Relaxed structures: I4/mmm In(101) on I41/amd Mo2N(100)

7 cells of In(101) on 2 of Mo2N(100), with [12-1] along [010]; the film is strained by +4.1% and −3.0% in the plane and −0.4% along its normal. The learned potential PET-MAD placed the film on the substrate, for up to three pairs of terminations. DFT then relaxed up to 6 Å on each side of the interface, with the rest of the substrate held and the rest of the film rigid, and the same atoms of each slab alone.

The interface (In35Mo48N24), relaxed in r2SCAN+rVV10:
107
Lattice="-8.5105 0 0 -4.2552 -7.9133 0 0 0 38.4" pbc="T T F"
N -10.639 -7.761 7.252
N -6.383 -7.761 7.252
N -8.511 -2.146 7.25
N -4.256 -2.146 7.25
Mo -6.382 -1.94 7.542
Mo -2.127 -1.94 7.542
Mo -8.512 -0.049 7.545
Mo -4.257 -0.049 7.545
Mo -8.508 -4.122 7.649
Mo -4.253 -4.122 7.649
Mo -10.639 -5.778 7.65
Mo -6.383 -5.778 7.65
Mo -8.514 -1.908 9.503
Mo -4.259 -1.908 9.503
Mo -6.379 -0.078 9.5
Mo -2.124 -0.078 9.5
Mo -8.51 -6.163 9.642
Mo -4.255 -6.163 9.642
N -10.639 -5.869 9.636
N -6.384 -5.869 9.636
N -8.51 -4.031 9.634
N -4.255 -4.031 9.634
Mo -6.38 -3.735 9.638
Mo -2.125 -3.735 9.638
Mo -8.508 -7.783 11.744
Mo -4.253 -7.783 11.744
Mo -10.639 -5.835 11.738
Mo -6.384 -5.835 11.738
Mo -8.509 -4.058 11.739
Mo -4.254 -4.058 11.739
Mo -6.384 -2.108 11.743
Mo -2.128 -2.108 11.743
N -8.517 -1.959 11.652
N -4.261 -1.959 11.652
N -6.385 -0.022 11.651
N -2.13 -0.022 11.651
Mo -4.253 -6.052 13.838
N -10.642 -5.926 13.827
N -6.382 -5.946 13.824
N -8.508 -3.956 13.827
N -4.249 -3.972 13.828
Mo -2.128 -3.845 13.829
Mo -8.517 -1.885 13.811
Mo -4.258 -1.899 13.816
Mo -6.378 -0.088 13.816
Mo -2.12 -0.103 13.813
Mo -8.503 -6.037 13.85
Mo -6.387 -3.865 13.855
Mo -8.511 -7.763 15.982
Mo -4.252 -7.777 15.982
Mo -10.644 -5.851 15.985
Mo -6.396 -5.846 15.998
Mo -8.487 -4.039 15.997
Mo -4.26 -4.028 15.994
Mo -6.384 -2.123 15.992
Mo -2.126 -2.115 15.981
N -8.511 -1.948 15.989
N -4.263 -1.934 15.99
N -6.372 -0.036 15.99
N -2.124 -0.025 15.983
Mo -4.271 -6.072 18.007
Mo -8.5 -6.023 18.022
N -6.382 -5.989 18.045
N -10.653 -5.917 18.031
N -4.241 -3.981 18.048
Mo -6.391 -3.882 18.037
Mo -2.109 -3.828 18.006
N -8.508 -3.925 18.055
Mo -8.512 -1.854 18.072
Mo -4.253 -1.914 18.055
Mo -2.13 -0.16 18.068
Mo -6.372 -0.07 18.06
In -6.465 -1.942 20.246
In -8.351 -7.904 20.255
In -4.414 -7.748 20.296
In -2.006 -2.212 20.34
In -10.473 -5.725 20.557
In -4.481 -4.172 20.669
In -7.475 -4.931 20.809
In -7.925 -7.293 23.168
In -8.601 -3.661 23.245
In -3.01 -2.611 23.177
In -6.064 -1.602 23.165
In -0.578 -0.304 23.169
In -10.911 -6.114 23.417
In -5.474 -5.013 23.358
In -6.072 -6.909 25.896
In -9.112 -5.779 25.896
In -3.641 -4.648 25.896
In -6.68 -3.517 25.896
In -9.72 -2.387 25.896
In -4.249 -1.257 25.896
In -7.288 -0.126 25.896
In -9.701 -7.606 28.507
In -4.23 -6.475 28.507
In -7.269 -5.345 28.507
In -10.309 -4.214 28.507
In -4.838 -3.084 28.507
In -7.877 -1.953 28.507
In -2.406 -0.823 28.507
In -7.789 -7.113 31.192
In -10.828 -5.983 31.192
In -5.357 -4.852 31.192
In -8.397 -3.722 31.192
In -2.926 -2.591 31.192
In -5.965 -1.461 31.192
In -0.494 -0.33 31.192

The strained slab of I4/mmm In(101) alone (In35), relaxed in r2SCAN+rVV10:
35
Lattice="-8.5105 0 0 -4.2552 -7.9133 0 0 0 24" pbc="T T F"
In -9.486 -7.434 6.714
In -4.014 -6.303 6.713
In -7.054 -5.173 6.714
In -10.093 -4.041 6.714
In -4.622 -2.912 6.714
In -7.662 -1.781 6.713
In -2.191 -0.65 6.715
In -7.721 -7.014 9.378
In -10.76 -5.883 9.377
In -5.289 -4.754 9.377
In -8.328 -3.622 9.377
In -2.857 -2.492 9.377
In -5.896 -1.362 9.377
In -0.425 -0.231 9.377
In -11.366 -7.728 12.001
In -5.895 -6.598 12.001
In -8.934 -5.468 12.001
In -3.463 -4.337 12.001
In -6.502 -3.207 12.001
In -9.542 -2.076 12.001
In -4.071 -0.946 12.001
In -9.523 -7.295 14.612
In -4.052 -6.164 14.612
In -7.091 -5.034 14.612
In -10.131 -3.903 14.612
In -4.66 -2.773 14.612
In -7.699 -1.642 14.612
In -2.228 -0.512 14.612
In -7.611 -6.802 17.296
In -10.65 -5.672 17.296
In -5.179 -4.541 17.296
In -8.219 -3.411 17.296
In -2.748 -2.28 17.296
In -5.787 -1.15 17.296
In -0.316 -0.019 17.296
